Relaxed surfaces of Lu2Sn2O7 (Fd-3m)

Miller indices refer to the conventional cell with roughly a = 10.3 Å. A slab's termination, or an adsorbate's site, needn't be the most stable one. Unless it was free, the lattice is the bulk crystal's, which may come from another functional.

A (111) slab (16 Lu, 56 O and 16 Sn atoms), relaxed in r2SCAN with the first 38 atoms held:
88
Lattice="7.2834 0 0 0 12.6152 0 0 0 27.1337" pbc="T T F"
Sn 0 0 11.544
Sn 3.642 0 11.544
Sn 1.821 3.154 11.544
Lu 5.463 3.154 11.544
Sn 0 6.308 11.544
Sn 3.642 6.308 11.544
Lu 1.821 9.461 11.544
Sn 5.463 9.461 11.544
O 0.254 1.956 12.08
O 3.388 1.956 12.08
O 5.463 5.549 12.08
O 3.895 8.264 12.08
O 7.03 8.264 12.08
O 1.821 11.857 12.08
O 1.821 3.447 13.567
O 0.254 6.161 13.567
O 3.388 6.161 13.567
O 5.463 9.754 13.567
O 3.895 12.469 13.567
O 7.03 12.469 13.567
O 5.463 3.154 13.774
O 1.821 9.461 13.774
Lu 0 2.103 14.517
Lu 3.642 2.103 14.517
Sn 1.821 5.256 14.517
Lu 5.463 5.256 14.517
Lu 0 8.41 14.517
Lu 3.642 8.41 14.517
Lu 1.821 11.564 14.517
Sn 5.463 11.564 14.517
O 1.821 1.051 15.261
O 5.463 7.359 15.261
O 5.463 0.758 15.468
O 0.254 4.351 15.468
O 3.388 4.351 15.468
O 1.821 7.066 15.468
O 3.895 10.659 15.468
O 7.03 10.659 15.468
O 3.8 2.168 7.715
O 5.49 5.358 7.678
O 3.796 8.316 7.652
O 1.921 5.298 8.013
O 5.441 11.536 7.967
Sn 1.966 1.168 8.16
Sn 5.347 7.23 8.403
Lu 3.714 4.123 8.597
Lu 0.059 4.449 8.744
Lu 2.062 7.274 8.746
Lu 3.851 10.333 8.698
Lu 5.259 0.972 8.756
Lu 7.198 10.75 8.877
O 1.742 9.547 9.174
O 3.291 0.065 9.425
O 1.698 2.819 9.408
O 5.684 3.105 9.382
O 7.094 6.675 9.363
O 5.644 9.098 9.388
O 0.252 0.148 9.485
O 3.946 6.516 9.585
O 3.391 4.337 10.918
O 0.324 4.442 10.941
O 3.93 10.621 10.904
O 5.432 0.709 10.983
O 1.828 7.087 10.966
O 7.01 10.656 11.025
O 3.763 2.166 16.778
O 7.162 2.165 16.78
O 5.463 5.086 16.767
O 1.821 11.43 16.781
O 0.2 8.52 16.866
O 3.442 8.52 16.865
Lu 1.821 1.063 17.383
Lu 5.462 7.343 17.4
Sn 5.462 1.163 17.523
Sn 3.738 4.125 17.514
Sn 7.188 4.125 17.513
Sn 0.05 10.515 17.514
Sn 3.59 10.515 17.514
Sn 1.821 7.32 17.564
O 1.821 3.425 18.031
O 0.216 6.094 18.02
O 3.427 6.095 18.02
O 5.462 9.773 18.012
O 3.906 12.493 18.043
O 7.018 12.492 18.043
O 5.462 3.128 18.497
O 1.821 9.906 18.733
O 1.82 8.541 19.23

A (110) slab (12 Lu, 42 O and 12 Sn atoms), relaxed in r2SCAN:
66
Lattice="7.2834 0 0 0 10.3003 0 0 0 26.1651" pbc="T T F"
Sn 1.711 2.687 7.409
O 4.926 9.871 7.754
O 0.184 1.388 7.892
Lu 5.401 2.03 7.917
O 3.301 1.536 7.96
O 6.034 9.071 8.283
O 5.454 3.713 9.207
O 1.743 3.537 9.294
O 1.823 9.405 9.32
Sn 0.002 10.25 9.396
Sn 3.617 10.293 9.354
O 5.471 6.453 9.47
O 1.835 6.284 9.6
O 5.458 1.006 9.726
Lu 3.691 5.229 9.71
Lu 7.268 5.21 9.709
O 3.908 8.934 10.83
O 0.303 1.21 11.006
O 3.318 1.194 11.004
O 7.103 8.959 10.981
Sn 5.494 7.712 11.131
Lu 1.846 7.793 11.12
Sn 1.82 2.542 11.157
Lu 5.468 2.55 11.269
O 3.435 3.83 11.436
O 0.207 3.822 11.463
O 7.046 6.441 11.55
O 3.91 6.461 11.564
Lu 0.009 10.269 13.022
O 5.468 1.292 13.057
O 1.826 1.808 13.057
O 5.468 4.224 13.057
Sn 0.009 5.12 13.061
Sn 3.643 5.12 13.053
O 1.826 5.924 13.057
O 5.468 8.657 13.057
O 1.826 9.02 13.057
Lu 3.643 10.269 13.093
O 3.889 6.441 14.565
O 7.025 6.461 14.551
O 0.217 3.83 14.679
O 3.445 3.822 14.652
Lu 5.467 2.55 14.846
Sn 1.832 2.542 14.958
Sn 5.441 7.712 14.983
Lu 1.806 7.793 14.995
O 0.334 1.194 15.111
O 3.349 1.21 15.109
O 3.832 8.959 15.134
O 7.028 8.934 15.285
O 5.478 1.006 16.388
Lu 3.667 5.21 16.406
Lu 7.245 5.229 16.405
O 1.817 6.284 16.515
O 5.465 6.453 16.645
Sn 3.65 10.25 16.719
O 1.909 3.537 16.821
O 1.829 9.405 16.794
Sn 0.035 10.293 16.76
O 5.482 3.713 16.908
O 4.902 9.071 17.831
O 3.468 1.388 18.223
O 0.351 1.536 18.155
Lu 5.534 2.03 18.198
O 6.009 9.871 18.361
Sn 1.941 2.687 18.706

A (111) slab (8 Lu, 28 O and 8 Sn atoms), relaxed in r2SCAN with the first 19 atoms held:
44
Lattice="7.2834 0 0 -3.6417 6.3076 0 0 0 25.647" pbc="T T F"
O -1.821 5.256 10.386
Lu 1.821 1.051 11.13
Sn 5.463 1.051 11.13
Lu 0 4.205 11.13
Lu 3.642 4.205 11.13
O 1.821 3.154 11.873
O 3.895 0.146 12.08
O 7.03 0.146 12.08
O 5.463 2.861 12.08
O 1.821 0.758 13.567
O -0.254 4.351 13.567
O 3.895 4.351 13.567
Sn 0 0 14.103
Sn 3.642 0 14.103
Sn -1.821 3.154 14.103
Lu 1.821 3.154 14.103
O -0.254 1.956 14.639
O 3.895 1.956 14.639
O 1.821 5.549 14.639
O 3.89 0.144 7.508
O 7.035 0.144 7.508
O 5.463 2.867 7.508
Sn -0.04 2.08 8.125
Sn 3.681 2.08 8.125
Sn 1.821 5.302 8.125
Lu -1.821 5.256 8.222
O 1.821 1.311 8.558
O 0.225 4.075 8.558
O 3.417 4.075 8.558
O -0.256 1.955 10.119
O 3.898 1.955 10.119
O 1.821 5.552 10.119
O -1.821 3.525 16.088
O -3.32 6.122 16.088
O -0.321 6.122 16.088
O 1.821 3.154 16.183
Lu -0.001 2.102 17.037
Lu 3.643 2.102 17.037
Lu 1.821 5.257 17.037
Sn -1.821 5.256 17.277
O 5.463 1.051 17.562
O 1.821 0.955 17.936
O -0.083 4.253 17.936
O 3.725 4.253 17.936

A (331) slab (20 Lu, 70 O and 20 Sn atoms), relaxed in r2SCAN with the first 43 atoms held:
110
Lattice="7.2834 0 0 3.6417 15.8738 0 0 0 26.9729" pbc="T T F"
Sn 3.642 5.848 11.46
Sn 7.283 5.848 11.46
Lu 5.463 13.785 11.46
Sn 9.104 13.785 11.46
O 5.463 4.944 11.673
O 3.388 12.59 12.002
O 7.537 12.59 12.002
O 5.463 2.089 12.346
O 1.821 2.438 12.264
Lu 3.642 0.835 12.641
Lu 7.283 0.835 12.641
Sn 5.463 8.772 12.641
Lu 9.104 8.772 12.641
O 3.895 10.084 12.593
O 7.03 10.084 12.593
O 3.895 7.461 12.69
O 7.03 7.461 12.69
O 5.463 15.456 12.937
O 9.104 15.107 13.019
O 3.388 4.955 13.281
O 7.537 4.955 13.281
O 5.463 12.601 13.61
Sn 1.821 3.76 13.823
Lu 5.463 3.76 13.823
Sn 3.642 11.696 13.823
Sn 7.283 11.696 13.823
O 9.104 10.792 14.036
O 3.388 2.565 14.365
O 7.537 2.565 14.365
O 5.463 8.286 14.627
O 1.821 7.937 14.709
O 3.895 0.058 14.956
O 7.03 0.058 14.956
Lu 3.642 6.684 15.005
Lu 7.283 6.684 15.005
Lu 5.463 14.621 15.005
Sn 9.104 14.621 15.005
O 3.388 13.309 15.053
O 7.537 13.309 15.053
O 5.463 5.431 15.3
O 1.821 5.081 15.382
O 3.895 10.803 15.644
O 7.03 10.803 15.644
O 7.635 14.358 7.744
O 10.573 14.358 7.744
O 1.821 6.201 7.784
O 3.565 11.816 7.923
O 7.36 11.816 7.923
Sn 9.104 12.87 7.94
Lu 5.463 13.004 8.024
O 1.821 3.43 8.275
O 5.463 4.085 8.292
Lu 3.466 4.903 8.285
Lu 7.459 4.903 8.285
O 3.736 9.052 8.612
O 7.189 9.052 8.612
O 5.463 0.958 8.795
O 5.463 15.166 8.97
Lu 9.104 7.962 9.072
Sn 5.463 8.129 9.104
Sn 7.386 15.819 9.058
Sn 10.822 15.819 9.058
O 4.072 6.625 9.559
O 6.853 6.625 9.559
O 9.104 12.446 9.894
O 5.463 12.217 9.955
Lu 3.62 10.831 10.129
Lu 7.305 10.831 10.129
O 3.418 1.579 10.215
O 7.507 1.579 10.215
Sn 1.821 2.816 10.245
Lu 5.463 2.926 10.22
O 3.355 4.17 10.331
O 7.57 4.17 10.331
O 9.104 9.644 10.588
O 5.463 9.367 10.651
O 7.503 14.946 10.854
O 10.705 14.946 10.854
O 1.821 6.73 11.096
O 5.463 2.582 15.969
Lu 9.104 9.759 16.211
Sn 3.648 1.638 16.289
Sn 7.277 1.638 16.289
Sn 5.463 9.703 16.359
O 1.821 0.755 16.455
O 3.832 8.488 16.838
O 7.093 8.488 16.838
O 9.104 14.049 16.923
O 5.463 13.827 16.951
Lu 5.463 4.445 17.16
O 3.662 5.87 17.164
O 7.263 5.87 17.164
O 3.362 3.358 17.379
O 7.563 3.358 17.379
Sn 1.821 4.662 17.391
Lu 3.646 12.508 17.352
Lu 7.279 12.508 17.352
O 9.104 11.378 17.52
O 5.463 11.159 17.795
O 3.977 0.606 18.004
O 6.948 0.606 18.004
Lu 5.463 15.291 18.388
Sn 3.504 7.36 18.482
Sn 7.421 7.36 18.482
Sn 9.104 15.146 18.549
O 9.104 8.511 18.652
O 1.821 5.955 19.016
O 3.566 14.101 19.013
O 7.359 14.101 19.013
O 5.463 7.125 19.139

A (211) slab (20 Lu, 70 O and 20 Sn atoms), relaxed in r2SCAN with the first 40 atoms held:
110
Lattice="7.2834 0 0 0 17.8406 0 0 0 25.7527" pbc="T T F"
O 3.895 3.924 10.92
O 7.03 3.924 10.92
O 3.895 17.304 10.92
O 7.03 17.304 10.92
O 1.821 5.411 11.532
O 1.821 9.871 11.532
Lu 1.821 2.973 11.825
Sn 5.463 2.973 11.825
O 5.463 9.664 11.825
Sn 1.821 11.894 11.825
Lu 5.463 11.894 11.825
O 5.463 14.124 11.825
O 1.821 0.536 12.118
O 1.821 13.917 12.118
O 3.895 2.023 12.73
O 7.03 2.023 12.73
O 3.895 6.483 12.73
O 7.03 6.483 12.73
Sn 0 0 12.876
Sn 3.642 0 12.876
Lu 0 8.92 12.876
Lu 3.642 8.92 12.876
O 0.254 11.357 13.023
O 3.388 11.357 13.023
O 0.254 15.818 13.023
O 3.388 15.818 13.023
O 5.463 3.924 13.635
O 5.463 17.304 13.635
O 1.821 3.717 13.928
Lu 1.821 5.947 13.928
Sn 5.463 5.947 13.928
O 1.821 8.177 13.928
Sn 1.821 14.867 13.928
Lu 5.463 14.867 13.928
O 5.463 7.97 14.22
O 5.463 12.43 14.22
O 0.254 0.536 14.832
O 3.388 0.536 14.832
O 0.254 13.917 14.832
O 3.388 13.917 14.832
O 5.463 3.308 7.627
O 3.928 13.383 7.723
O 6.997 13.383 7.723
Sn 5.463 14.545 7.652
Lu 5.463 5.351 7.811
O 1.821 11.724 7.86
O 3.755 0.514 8.541
O 7.17 0.514 8.541
O 0.035 4.986 8.637
O 3.606 4.986 8.637
Sn 0.071 11.679 8.708
Sn 3.57 11.679 8.708
O 0.182 9.658 8.821
O 3.459 9.658 8.821
Lu 3.785 2.789 8.919
Lu 7.14 2.789 8.919
O 1.821 6.844 9.324
O 5.463 11.269 9.381
O 5.463 15.586 9.374
Sn 5.463 17.767 9.525
Lu 1.821 -0.001 9.74
O 1.821 2.26 9.729
O 5.463 6.563 9.73
Sn 1.821 8.778 9.767
Lu 5.463 8.874 9.874
O 1.821 15.663 9.91
O 5.463 1.917 10.098
Sn 0.151 5.991 10.514
Sn 3.49 5.991 10.514
O 0.252 12.475 10.565
O 3.39 12.475 10.565
O 0.1 8.069 10.826
O 3.542 8.069 10.826
Lu 0.077 14.996 10.906
Lu 3.564 14.996 10.906
Sn 0.003 11.924 14.995
Sn 3.638 11.924 14.995
Lu 0.099 2.862 15.061
Lu 3.543 2.862 15.061
O 3.719 5.562 15.161
O 7.206 5.562 15.161
O 3.969 9.956 15.339
O 6.956 9.956 15.339
O 1.821 11.284 15.569
O 1.821 15.936 15.618
Lu 1.821 9.07 15.922
Lu 5.463 17.737 15.922
O 5.463 15.501 16.007
O 5.463 2.079 16.125
Sn 5.463 8.749 16.133
Sn 1.821 0.125 16.237
O 1.821 2.113 16.21
O 3.708 7.859 16.77
O 7.217 7.859 16.77
Lu 0.209 15.085 16.904
Lu 3.433 15.085 16.904
O 3.984 12.647 17.035
O 6.941 12.647 17.035
O 3.674 3.851 17.174
O 7.251 3.851 17.174
Sn 0.019 5.86 17.156
Sn 3.622 5.86 17.156
O 0.088 17.258 17.194
O 3.554 17.258 17.194
Sn 5.463 11.637 17.714
Lu 5.463 3.209 17.871
O 1.821 6.146 17.896
O 5.463 5.621 18.031
O 5.463 9.778 17.998
O 1.821 14.607 18.053

A (211) slab (20 Lu, 70 O and 20 Sn atoms), relaxed in r2SCAN with the first 40 atoms held:
110
Lattice="7.2834 0 0 0 17.8406 0 0 0 25.7527" pbc="T T F"
O 3.895 3.924 10.92
O 7.03 3.924 10.92
O 3.895 17.304 10.92
O 7.03 17.304 10.92
O 1.821 5.411 11.532
O 1.821 9.871 11.532
Lu 1.821 2.973 11.825
Sn 5.463 2.973 11.825
O 5.463 9.664 11.825
Sn 1.821 11.894 11.825
Lu 5.463 11.894 11.825
O 5.463 14.124 11.825
O 1.821 0.536 12.118
O 1.821 13.917 12.118
O 3.895 2.023 12.73
O 7.03 2.023 12.73
O 3.895 6.483 12.73
O 7.03 6.483 12.73
Sn 0 0 12.876
Sn 3.642 0 12.876
Lu 0 8.92 12.876
Lu 3.642 8.92 12.876
O 0.254 11.357 13.023
O 3.388 11.357 13.023
O 0.254 15.818 13.023
O 3.388 15.818 13.023
O 5.463 3.924 13.635
O 5.463 17.304 13.635
O 1.821 3.717 13.928
Lu 1.821 5.947 13.928
Sn 5.463 5.947 13.928
O 1.821 8.177 13.928
Sn 1.821 14.867 13.928
Lu 5.463 14.867 13.928
O 5.463 7.97 14.22
O 5.463 12.43 14.22
O 0.254 0.536 14.832
O 3.388 0.536 14.832
O 0.254 13.917 14.832
O 3.388 13.917 14.832
O 5.463 3.314 7.633
Sn 5.463 14.597 7.609
Lu 5.463 5.357 7.816
O 3.935 13.423 7.808
O 6.99 13.423 7.808
O 1.821 11.709 7.867
O 3.754 0.524 8.545
O 7.171 0.524 8.545
O 0.038 4.988 8.64
O 3.603 4.988 8.64
Sn 0.067 11.69 8.712
Sn 3.574 11.69 8.712
O 0.18 9.66 8.822
O 3.462 9.66 8.822
Lu 3.785 2.784 8.921
Lu 7.14 2.784 8.921
O 1.821 6.846 9.324
O 5.463 11.254 9.389
O 5.463 15.606 9.375
Sn 5.463 17.759 9.526
O 1.821 2.264 9.732
O 5.463 6.56 9.734
Lu 1.821 17.836 9.745
Sn 1.821 8.787 9.762
Lu 5.463 8.887 9.87
O 1.821 15.668 9.911
O 5.463 1.915 10.1
Sn 0.15 5.994 10.518
Sn 3.492 5.994 10.518
O 0.249 12.466 10.577
O 3.393 12.466 10.577
O 0.102 8.069 10.826
O 3.539 8.069 10.826
Lu 0.071 14.989 10.888
Lu 3.571 14.989 10.888
Sn 0.004 11.923 14.991
Sn 3.638 11.923 14.991
Lu 0.097 2.863 15.057
Lu 3.545 2.863 15.057
O 3.719 5.559 15.16
O 7.206 5.559 15.16
O 3.968 9.957 15.344
O 6.957 9.957 15.344
O 1.821 11.285 15.571
O 1.821 15.934 15.621
Lu 1.821 9.072 15.922
Lu 5.463 17.735 15.921
O 5.463 15.501 16.011
O 5.463 2.079 16.12
Sn 5.463 8.748 16.133
Sn 1.821 0.121 16.236
O 1.821 2.111 16.208
O 3.708 7.855 16.77
O 7.217 7.855 16.77
Lu 0.208 15.081 16.903
Lu 3.434 15.081 16.903
O 3.984 12.65 17.035
O 6.941 12.65 17.035
O 3.672 3.846 17.171
O 7.253 3.846 17.171
Sn 0.02 5.857 17.155
Sn 3.622 5.857 17.155
O 0.088 17.257 17.193
O 3.554 17.257 17.193
Sn 5.463 11.636 17.709
Lu 5.463 3.206 17.869
O 1.821 6.139 17.897
O 5.463 5.613 18.029
O 5.463 9.778 17.999
O 1.821 14.608 18.055

A (111) slab (32 Lu, 112 O and 32 Sn atoms), relaxed in r2SCAN with the first 76 atoms held:
176
Lattice="14.5668 0 0 -7.2834 12.6152 0 0 0 27.1337" pbc="T T F"
O -1.821 3.447 11.666
O 5.463 3.447 11.666
O -3.388 6.161 11.666
O -0.254 6.161 11.666
O 3.895 6.161 11.666
O 7.03 6.161 11.666
O -5.463 9.754 11.666
O 1.821 9.754 11.666
O -7.03 12.469 11.666
O -3.895 12.469 11.666
O 0.254 12.469 11.666
O 3.388 12.469 11.666
O 1.821 3.154 11.873
O 9.104 3.154 11.873
O -1.821 9.461 11.873
O 5.463 9.461 11.873
Lu 0 2.103 12.616
Lu 3.642 2.103 12.616
Lu 7.283 2.103 12.616
Lu 10.925 2.103 12.616
Sn -1.821 5.256 12.616
Lu 1.821 5.256 12.616
Sn 5.463 5.256 12.616
Lu 9.104 5.256 12.616
Lu -3.642 8.41 12.616
Lu 0 8.41 12.616
Lu 3.642 8.41 12.616
Lu 7.283 8.41 12.616
Sn -5.463 11.564 12.616
Lu -1.821 11.564 12.616
Sn 1.821 11.564 12.616
Lu 5.463 11.564 12.616
O 5.463 1.051 13.36
O 12.746 1.051 13.36
O 1.821 7.359 13.36
O 9.104 7.359 13.36
O 1.821 0.758 13.567
O 9.104 0.758 13.567
O -0.254 4.351 13.567
O 3.895 4.351 13.567
O 7.03 4.351 13.567
O 11.179 4.351 13.567
O -1.821 7.066 13.567
O 5.463 7.066 13.567
O -3.895 10.659 13.567
O 0.254 10.659 13.567
O 3.388 10.659 13.567
O 7.537 10.659 13.567
O 0.254 2.249 15.054
O 3.388 2.249 15.054
O 7.537 2.249 15.054
O 10.671 2.249 15.054
O 1.821 4.964 15.054
O 9.104 4.964 15.054
O -3.388 8.557 15.054
O -0.254 8.557 15.054
O 3.895 8.557 15.054
O 7.03 8.557 15.054
O -1.821 11.271 15.054
O 5.463 11.271 15.054
Sn 1.821 1.051 15.59
Lu 5.463 1.051 15.59
Sn 9.104 1.051 15.59
Lu 12.746 1.051 15.59
Sn 0 4.205 15.59
Sn 3.642 4.205 15.59
Sn 7.283 4.205 15.59
Sn 10.925 4.205 15.59
Sn -1.821 7.359 15.59
Lu 1.821 7.359 15.59
Sn 5.463 7.359 15.59
Lu 9.104 7.359 15.59
Sn -3.642 10.513 15.59
Sn 0 10.513 15.59
Sn 3.642 10.513 15.59
Sn 7.283 10.513 15.59
O 5.439 1.065 8.636
O 12.769 1.065 8.636
O 1.821 7.332 8.636
O 1.821 0.752 9.072
O 9.104 0.76 9.076
O 6.975 4.306 9.069
O 11.234 4.306 9.069
O -0.259 4.355 9.072
O 3.901 4.355 9.072
O -1.754 7.041 9.069
O 5.396 7.041 9.069
O -3.884 10.73 9.069
O 0.252 10.658 9.076
O 3.389 10.658 9.076
O 7.525 10.73 9.069
Sn 7.2 0.048 9.633
Sn 11.008 0.048 9.633
Sn 3.732 0.096 9.625
Sn 14.477 0.096 9.625
Sn 5.425 3.028 9.625
Sn 12.784 3.028 9.625
Sn 0.128 6.338 9.625
Sn 3.514 6.338 9.625
Sn 1.821 9.365 9.633
Lu 9.104 3.057 9.736
Sn -3.512 6.233 9.653
Sn 7.153 6.233 9.653
Lu -1.737 9.51 9.736
Lu 5.379 9.51 9.736
Sn -5.463 9.611 9.653
Lu 1.821 3.154 9.769
O 9.104 5.598 9.924
O -3.938 8.239 9.924
O 7.579 8.239 9.924
O -0.096 2.047 10.33
O 3.738 2.047 10.33
O 7.174 2.035 10.302
O 11.035 2.035 10.302
O 1.821 5.368 10.33
O 0.113 8.349 10.302
O 3.528 8.349 10.302
O -1.817 11.693 10.302
O 5.459 11.693 10.302
O -3.417 6.178 16.07
O 7.059 6.178 16.07
O -5.463 9.721 16.07
O 1.821 9.743 16.082
O 0.244 12.475 16.082
O 3.398 12.475 16.082
O -1.852 3.51 16.171
O 5.494 3.51 16.171
O -0.324 6.157 16.171
O 3.966 6.157 16.171
O -6.991 12.41 16.171
O -3.934 12.41 16.171
O 9.104 1.299 17.563
O 1.821 1.411 17.596
O 0.312 4.025 17.596
O 3.33 4.025 17.596
O -0.214 10.389 17.563
O 3.856 10.389 17.563
O 5.441 1.063 17.7
O 12.767 1.063 17.7
O 7.75 4.189 17.669
O 10.458 4.189 17.669
O 1.821 7.334 17.7
O -2.04 7.771 17.669
O 5.682 7.771 17.669
O -3.394 10.116 17.669
O 7.036 10.116 17.669
O 9.104 7.359 18.119
Lu -3.447 6.195 18.256
Lu 7.089 6.195 18.256
Lu -5.463 9.686 18.256
Lu 1.821 9.466 18.505
Lu 0.004 12.613 18.505
Lu 3.638 12.613 18.505
Lu 0.02 0.127 18.572
Lu 3.621 0.127 18.572
Lu -1.7 3.108 18.572
Lu 5.342 3.108 18.572
Lu 0.1 6.226 18.572
Lu 3.541 6.226 18.572
Sn 9.104 2.905 18.687
Sn -1.606 9.586 18.687
Sn 5.247 9.586 18.687
Sn 1.821 3.154 18.781
O -1.807 5.249 19.108
O 5.449 5.249 19.108
O -5.463 11.579 19.108
O 1.821 11.564 19.085
O 7.37 2.159 19.429
O 10.839 2.159 19.429
O -0.092 8.456 19.429
O 3.734 8.456 19.429
O -1.827 11.461 19.429
O 5.468 11.461 19.429
O 0.092 2.156 19.488
O 3.549 2.156 19.488
O 1.821 5.15 19.488
